Relaxed structures: P-4m2 InGaP2(100) [zincblende (110)] on P-3m1 CaCd2Sb2(0001)

4 cells of InGaP2(100) on 5 of CaCd2Sb2(0001), with [010] along [1-100]; the film is strained by +2.1% and +1.4% in the plane and −1.0% along its normal. The learned potential PET-MAD placed the film on the substrate, for up to three pairs of terminations. DFT then relaxed up to 6 Å on each side of the interface, with the rest of the substrate held and the rest of the film rigid, and the same atoms of each slab alone.

The interface (15 Ca, 30 Cd, 24 Ga, 24 In, 48 P and 30 Sb atoms), relaxed in r2SCAN+rVV10:
171
Lattice="0 8.0813 0 -11.6644 -4.0407 0 0 0 57.6" pbc="T T F"
Cd -9.334 -2.693 6.538
Cd -7.001 1.348 6.538
Cd -2.335 1.348 6.538
Cd -4.668 5.389 6.538
Cd -0.002 5.389 6.538
Sb -7.001 -1.343 7.081
Sb -9.334 2.697 7.081
Sb -4.668 2.697 7.081
Sb -0.002 2.697 7.081
Sb -2.335 6.738 7.081
Ca -9.331 0 9.046
Ca -4.665 0 9.046
Ca 0.001 0 9.046
Ca -6.998 4.041 9.046
Ca -2.332 4.041 9.046
Sb -9.331 -2.694 10.816
Sb -6.999 1.347 10.816
Sb -2.333 1.347 10.816
Sb -4.666 5.388 10.816
Sb 0 5.388 10.816
Cd -6.999 -1.347 11.83
Cd -9.331 2.694 11.83
Cd -4.666 2.694 11.83
Cd 0 2.694 11.83
Cd -2.333 6.734 11.83
Cd -9.331 -2.694 13.794
Cd -6.999 1.347 13.794
Cd -2.333 1.347 13.794
Cd -4.666 5.388 13.794
Cd 0 5.388 13.794
Sb -6.999 -1.347 14.809
Sb -9.331 2.694 14.809
Sb -4.666 2.694 14.809
Sb 0 2.694 14.809
Sb -2.333 6.734 14.809
Ca -9.331 0 16.602
Ca -4.666 0 16.602
Ca 0 0 16.602
Ca -6.999 4.041 16.602
Ca -2.333 4.041 16.602
Sb -9.331 -2.694 18.395
Sb -6.999 1.347 18.395
Sb -2.333 1.347 18.395
Sb -4.666 5.388 18.395
Sb 0 5.388 18.395
Cd -6.999 -1.347 19.409
Cd -9.331 2.694 19.409
Cd -4.666 2.694 19.409
Cd 0 2.694 19.409
Cd -2.333 6.734 19.409
Cd -9.331 -2.694 21.373
Cd -6.999 1.347 21.373
Cd -2.333 1.347 21.373
Cd -4.666 5.388 21.373
Cd 0 5.388 21.373
Sb -6.976 -1.351 22.391
Sb -9.333 2.71 22.37
Sb -4.676 2.681 22.387
Sb 0 2.683 22.371
Sb -2.34 6.734 22.358
Ca -9.322 -0.048 24.11
Ca -2.355 3.956 24.118
Ca -4.62 0.009 24.235
Ca -0.071 0.053 24.152
Ca -6.978 4.061 24.158
Sb -0.039 5.379 25.567
Sb -7.108 1.25 25.898
Sb -4.167 5.496 26.122
Sb -9.145 -2.589 26.238
Sb -2.502 1.336 26.376
Cd -9.411 2.686 26.391
Cd -0.22 2.915 26.899
Cd -5.492 3.174 26.938
Cd -6.58 -1.302 27.056
Cd -1.129 7.185 27.355
In -9.484 -2.783 29.121
In -3.65 1.199 29.079
In -3.757 5.376 29.091
P -5.318 -0.735 29.25
P -11.049 -0.817 29.278
P -11.072 3.305 29.264
In -9.66 1.235 29.389
P -5.079 3.256 29.406
P -2.046 5.318 31.039
P -2.032 1.214 31.072
P -7.87 1.258 31.138
P -7.858 5.282 31.084
Ga -6.549 -0.765 31.205
Ga -6.548 3.269 31.204
Ga -0.769 3.273 31.173
Ga -0.706 7.299 31.24
In -9.478 -2.779 33.07
P -11.068 -0.774 33.127
In -9.509 1.243 33.117
In -3.646 1.25 33.068
In -3.644 5.293 33.056
P -5.21 -0.769 33.153
P -11.028 3.278 33.172
P -5.207 3.271 33.156
Ga -6.585 -0.769 35.084
P -7.903 1.25 35.085
P -2.07 1.25 35.085
Ga -6.585 3.272 35.084
Ga -0.752 3.272 35.084
P -7.903 5.291 35.085
P -2.07 5.291 35.085
Ga -0.752 7.312 35.084
In -9.506 -2.782 37.058
P -11.065 -0.759 37.056
P -5.233 -0.759 37.056
In -9.506 1.259 37.058
In -3.673 1.259 37.058
P -11.065 3.282 37.056
P -5.233 3.282 37.056
In -3.673 5.3 37.058
Ga -6.585 -0.769 39.028
P -7.903 1.25 39.029
P -2.07 1.25 39.029
Ga -6.585 3.272 39.028
Ga -0.752 3.272 39.028
P -7.903 5.291 39.029
P -2.07 5.291 39.029
Ga -0.752 7.312 39.028
In -9.506 -2.782 41.002
P -11.065 -0.759 41
P -5.233 -0.759 41
In -9.506 1.259 41.002
In -3.673 1.259 41.002
P -11.065 3.282 41
P -5.233 3.282 41
In -3.673 5.3 41.002
Ga -6.585 -0.769 42.972
P -7.903 1.25 42.973
P -2.07 1.25 42.973
Ga -6.585 3.272 42.972
Ga -0.752 3.272 42.972
P -7.903 5.291 42.973
P -2.07 5.291 42.973
Ga -0.752 7.312 42.972
In -9.506 -2.782 44.946
P -11.065 -0.759 44.944
P -5.233 -0.759 44.944
In -9.506 1.259 44.946
In -3.673 1.259 44.946
P -11.065 3.282 44.944
P -5.233 3.282 44.944
In -3.673 5.3 44.946
Ga -6.604 -0.758 46.882
P -7.933 1.262 46.946
P -2.1 1.262 46.946
Ga -6.604 3.283 46.882
Ga -0.772 3.283 46.882
P -7.933 5.303 46.946
P -2.1 5.303 46.946
Ga -0.772 7.323 46.882
P -11.047 -0.759 48.84
P -5.215 -0.759 48.84
P -11.047 3.282 48.84
P -5.215 3.282 48.84
In -9.498 -2.779 49
In -9.498 1.261 49
In -3.666 1.261 49
In -3.666 5.302 49
Ga -6.949 -0.761 50.412
Ga -6.949 3.28 50.412
Ga -1.117 3.28 50.412
Ga -1.117 7.321 50.412
P -7.999 1.258 51.089
P -2.167 1.258 51.089
P -7.999 5.299 51.089
P -2.167 5.299 51.089

The strained slab of P-4m2 InGaP2(100) [zincblende (110)] alone (24 Ga, 24 In and 48 P atoms), relaxed in r2SCAN+rVV10:
96
Lattice="0 8.0813 0 -11.6644 -4.0407 0 0 0 35.84" pbc="T T F"
P -11.242 -0.766 6.892
P -5.41 -0.766 6.892
P -11.242 3.275 6.892
P -5.41 3.275 6.892
In -9.898 -2.786 7.446
In -9.898 1.254 7.446
In -4.065 1.254 7.446
In -4.065 5.295 7.446
Ga -6.578 -0.766 8.953
P -7.905 1.255 8.971
P -2.073 1.255 8.972
Ga -6.578 3.275 8.953
Ga -0.746 3.275 8.953
P -7.905 5.295 8.972
P -2.073 5.295 8.972
Ga -0.746 7.316 8.953
In -9.511 -2.785 10.986
P -11.084 -0.765 10.972
P -5.252 -0.765 10.972
In -9.511 1.255 10.986
In -3.679 1.255 10.986
P -11.084 3.276 10.972
P -5.252 3.276 10.972
In -3.679 5.296 10.986
Ga -6.585 -0.766 12.946
P -7.903 1.252 12.947
P -2.071 1.252 12.947
Ga -6.585 3.274 12.946
Ga -0.752 3.274 12.946
P -7.903 5.293 12.947
P -2.071 5.293 12.947
Ga -0.752 7.315 12.946
In -9.506 -2.779 14.92
P -11.065 -0.757 14.918
P -5.233 -0.757 14.918
In -9.506 1.261 14.92
In -3.673 1.261 14.92
P -11.065 3.284 14.918
P -5.233 3.284 14.918
In -3.673 5.302 14.92
Ga -6.585 -0.766 16.89
P -7.903 1.252 16.891
P -2.071 1.252 16.891
Ga -6.585 3.274 16.89
Ga -0.752 3.274 16.89
P -7.903 5.293 16.891
P -2.071 5.293 16.891
Ga -0.752 7.315 16.89
In -9.506 -2.779 18.864
P -11.065 -0.757 18.862
P -5.233 -0.757 18.862
In -9.506 1.261 18.864
In -3.673 1.261 18.864
P -11.065 3.284 18.862
P -5.233 3.284 18.862
In -3.673 5.302 18.864
Ga -6.585 -0.766 20.834
P -7.903 1.252 20.835
P -2.071 1.252 20.835
Ga -6.585 3.274 20.834
Ga -0.752 3.274 20.834
P -7.903 5.293 20.835
P -2.071 5.293 20.835
Ga -0.752 7.315 20.834
In -9.506 -2.779 22.808
P -11.065 -0.757 22.806
P -5.233 -0.757 22.806
In -9.506 1.261 22.808
In -3.673 1.261 22.808
P -11.065 3.284 22.806
P -5.233 3.284 22.806
In -3.673 5.302 22.808
Ga -6.604 -0.755 24.744
Ga -6.604 3.285 24.744
Ga -0.772 3.285 24.744
Ga -0.772 7.326 24.744
P -7.933 1.264 24.808
P -2.1 1.265 24.808
P -7.933 5.305 24.808
P -2.1 5.305 24.808
P -11.047 -0.756 26.702
P -5.215 -0.756 26.702
P -11.047 3.284 26.702
P -5.215 3.284 26.702
In -9.498 -2.777 26.862
In -9.498 1.264 26.862
In -3.666 1.264 26.862
In -3.666 5.305 26.862
Ga -6.95 -0.758 28.274
Ga -6.95 3.283 28.274
Ga -1.117 3.283 28.274
Ga -1.117 7.323 28.274
P -7.999 1.261 28.951
P -2.167 1.261 28.951
P -7.999 5.302 28.951
P -2.167 5.302 28.951

The interface (15 Ca, 30 Cd, 24 Ga, 24 In, 48 P and 30 Sb atoms), relaxed in r2SCAN+rVV10:
171
Lattice="0 8.0813 0 -11.6644 -4.0407 0 0 0 57.6" pbc="T T F"
Cd -9.334 -2.693 6.62
Cd -7.001 1.348 6.62
Cd -2.335 1.348 6.62
Cd -4.668 5.389 6.62
Cd -0.002 5.389 6.62
Sb -7.001 -1.343 7.163
Sb -9.334 2.697 7.163
Sb -4.668 2.697 7.163
Sb -0.002 2.697 7.163
Sb -2.335 6.738 7.163
Ca -9.331 0 9.127
Ca -4.665 0 9.127
Ca 0.001 0 9.127
Ca -6.998 4.041 9.127
Ca -2.332 4.041 9.127
Sb -9.331 -2.694 10.898
Sb -6.999 1.347 10.898
Sb -2.333 1.347 10.898
Sb -4.666 5.388 10.898
Sb 0 5.388 10.898
Cd -6.999 -1.347 11.912
Cd -9.331 2.694 11.912
Cd -4.666 2.694 11.912
Cd 0 2.694 11.912
Cd -2.333 6.734 11.912
Cd -9.331 -2.694 13.876
Cd -6.999 1.347 13.876
Cd -2.333 1.347 13.876
Cd -4.666 5.388 13.876
Cd 0 5.388 13.876
Sb -6.999 -1.347 14.891
Sb -9.331 2.694 14.891
Sb -4.666 2.694 14.891
Sb 0 2.694 14.891
Sb -2.333 6.734 14.891
Ca -9.331 0 16.684
Ca -4.666 0 16.684
Ca 0 0 16.684
Ca -6.999 4.041 16.684
Ca -2.333 4.041 16.684
Sb -9.331 -2.694 18.477
Sb -6.999 1.347 18.477
Sb -2.333 1.347 18.477
Sb -4.666 5.388 18.477
Sb 0 5.388 18.477
Cd -6.999 -1.347 19.491
Cd -9.331 2.694 19.491
Cd -4.666 2.694 19.491
Cd 0 2.694 19.491
Cd -2.333 6.734 19.491
Cd -9.331 -2.694 21.455
Cd -6.999 1.347 21.455
Cd -2.333 1.347 21.455
Cd -4.666 5.388 21.455
Cd 0 5.388 21.455
Sb -4.667 2.701 22.448
Sb -0.011 2.703 22.447
Sb -7.014 -1.349 22.473
Sb -9.301 2.683 22.471
Sb -2.336 6.723 22.453
Ca -4.693 -0.055 24.196
Ca -9.392 0.018 24.24
Ca -11.624 3.948 24.193
Ca -6.929 4.066 24.319
Ca -2.367 4.119 24.26
Sb -2.312 1.339 25.552
Sb -9.432 -2.743 25.846
Sb -6.444 1.509 26.267
Sb -11.515 1.42 26.529
Cd -7.393 -1.094 26.622
Cd -0.065 2.627 26.631
Sb -4.884 5.351 26.664
Cd -2.578 6.961 26.849
Cd -8.959 2.774 26.974
Cd -3.823 2.83 27.32
P -1.837 3.245 29.096
P -7.575 -0.767 29.16
Ga -6.451 1.33 29.181
P -7.689 3.358 29.153
Ga -6.269 5.323 29.219
Ga -0.499 5.307 29.213
P -1.787 7.32 29.222
Ga -0.739 1.256 29.658
In -9.17 -0.761 31.101
In -3.43 -0.744 31.149
P -10.731 1.244 31.125
P -4.939 1.292 31.096
In -9.194 3.283 31.145
In -3.345 3.258 31.186
P -4.89 5.268 31.162
P -10.729 -2.768 31.251
P -7.591 -0.762 33.108
Ga -6.27 1.261 33.102
P -7.596 3.275 33.127
P -1.744 3.288 33.142
Ga -6.276 5.293 33.122
Ga -0.427 5.31 33.107
P -1.778 7.319 33.109
Ga -0.47 1.256 33.181
P -10.748 -2.78 35.097
In -9.189 -0.762 35.099
In -3.357 -0.762 35.099
P -10.748 1.26 35.097
P -4.916 1.26 35.097
In -9.189 3.278 35.099
In -3.357 3.278 35.099
P -4.916 5.301 35.097
P -7.586 -0.771 37.071
Ga -6.268 1.251 37.069
Ga -0.436 1.25 37.069
P -7.586 3.269 37.071
P -1.754 3.269 37.071
Ga -6.268 5.291 37.069
Ga -0.436 5.291 37.069
P -1.754 7.31 37.071
P -10.748 -2.78 39.041
In -9.189 -0.762 39.043
In -3.357 -0.762 39.043
P -10.748 1.26 39.041
P -4.916 1.26 39.041
In -9.189 3.278 39.043
In -3.357 3.278 39.043
P -4.916 5.301 39.041
P -7.586 -0.771 41.014
Ga -6.268 1.251 41.013
Ga -0.436 1.25 41.013
P -7.586 3.269 41.014
P -1.754 3.269 41.014
Ga -6.268 5.291 41.013
Ga -0.436 5.291 41.013
P -1.754 7.31 41.014
P -10.748 -2.78 42.985
In -9.189 -0.762 42.987
In -3.357 -0.762 42.987
P -10.748 1.26 42.985
P -4.916 1.26 42.985
In -9.189 3.278 42.987
In -3.357 3.278 42.987
P -4.916 5.301 42.985
P -7.586 -0.771 44.959
Ga -6.268 1.251 44.957
Ga -0.436 1.25 44.957
P -7.586 3.269 44.959
P -1.754 3.269 44.959
Ga -6.268 5.291 44.957
Ga -0.436 5.291 44.957
P -1.754 7.31 44.959
P -10.775 -2.787 46.935
In -9.199 -0.767 46.907
In -3.367 -0.767 46.907
P -10.775 1.253 46.935
P -4.943 1.253 46.935
In -9.199 3.273 46.907
In -3.367 3.274 46.907
P -4.943 5.294 46.935
P -7.601 -0.769 48.93
Ga -6.28 1.252 48.945
Ga -0.448 1.252 48.945
P -7.601 3.272 48.93
P -1.768 3.272 48.93
Ga -6.28 5.293 48.945
Ga -0.448 5.293 48.945
P -1.768 7.312 48.93
In -9.59 -0.769 50.456
In -3.758 -0.769 50.456
In -9.59 3.272 50.456
In -3.758 3.272 50.456
P -10.931 -2.79 51.015
P -10.931 1.251 51.015
P -5.099 1.251 51.015
P -5.099 5.292 51.015

The strained slab of P-4m2 InGaP2(100) [zincblende (110)] alone (24 Ga, 24 In and 48 P atoms), relaxed in r2SCAN+rVV10:
96
Lattice="0 8.0813 0 -11.6644 -4.0407 0 0 0 35.84" pbc="T T F"
P -7.689 -0.76 6.879
P -7.689 3.28 6.879
P -1.857 3.28 6.879
P -1.857 7.321 6.879
Ga -6.657 1.26 7.578
Ga -0.825 1.26 7.578
Ga -6.658 5.301 7.578
Ga -0.825 5.301 7.578
In -9.185 -0.76 8.969
In -3.353 -0.759 8.969
In -9.185 3.281 8.969
In -3.353 3.281 8.969
P -10.735 -2.78 9.135
P -10.734 1.261 9.135
P -4.902 1.261 9.135
P -4.902 5.301 9.135
P -7.623 -0.76 11.028
P -7.623 3.281 11.028
P -1.79 3.281 11.028
P -1.791 7.322 11.028
Ga -6.294 1.261 11.093
Ga -0.462 1.26 11.093
Ga -6.294 5.301 11.093
Ga -0.462 5.301 11.093
P -10.757 -2.779 13.033
In -9.198 -0.761 13.035
In -3.366 -0.761 13.035
P -10.757 1.262 13.033
P -4.925 1.262 13.033
In -9.198 3.28 13.035
In -3.366 3.28 13.035
P -4.925 5.302 13.033
P -7.595 -0.77 15.006
Ga -6.277 1.252 15.005
Ga -0.445 1.252 15.005
P -7.595 3.271 15.006
P -1.763 3.271 15.006
Ga -6.277 5.293 15.005
Ga -0.445 5.293 15.005
P -1.763 7.311 15.006
P -10.757 -2.779 16.977
In -9.198 -0.761 16.979
In -3.366 -0.761 16.979
P -10.757 1.262 16.977
P -4.925 1.262 16.977
In -9.198 3.28 16.979
In -3.366 3.28 16.979
P -4.925 5.302 16.977
Ga -6.277 1.252 18.949
Ga -0.445 1.252 18.949
Ga -6.277 5.293 18.949
Ga -0.445 5.293 18.949
P -7.595 -0.77 18.95
P -7.595 3.271 18.95
P -1.763 3.271 18.95
P -1.763 7.311 18.95
P -10.757 -2.779 20.921
In -9.198 -0.761 20.923
In -3.366 -0.761 20.923
P -10.757 1.262 20.921
P -4.925 1.262 20.921
In -9.198 3.28 20.923
In -3.366 3.28 20.923
P -4.925 5.302 20.921
P -7.595 -0.77 22.894
Ga -6.277 1.252 22.893
Ga -0.445 1.252 22.893
P -7.595 3.271 22.894
P -1.763 3.271 22.894
Ga -6.277 5.293 22.893
Ga -0.445 5.293 22.893
P -1.763 7.311 22.894
In -9.208 -0.766 24.843
In -3.376 -0.766 24.843
In -9.208 3.275 24.843
In -3.376 3.275 24.843
P -10.784 -2.786 24.871
P -10.784 1.255 24.871
P -4.952 1.255 24.871
P -4.952 5.295 24.871
P -7.61 -0.767 26.866
Ga -6.289 1.253 26.881
Ga -0.457 1.253 26.881
P -7.61 3.273 26.866
P -1.778 3.273 26.866
Ga -6.289 5.294 26.881
Ga -0.457 5.294 26.881
P -1.778 7.314 26.866
In -9.599 -0.767 28.392
In -3.767 -0.767 28.392
In -9.599 3.273 28.392
In -3.767 3.274 28.392
P -10.94 -2.788 28.95
P -10.94 1.252 28.95
P -5.108 1.252 28.95
P -5.108 5.293 28.95
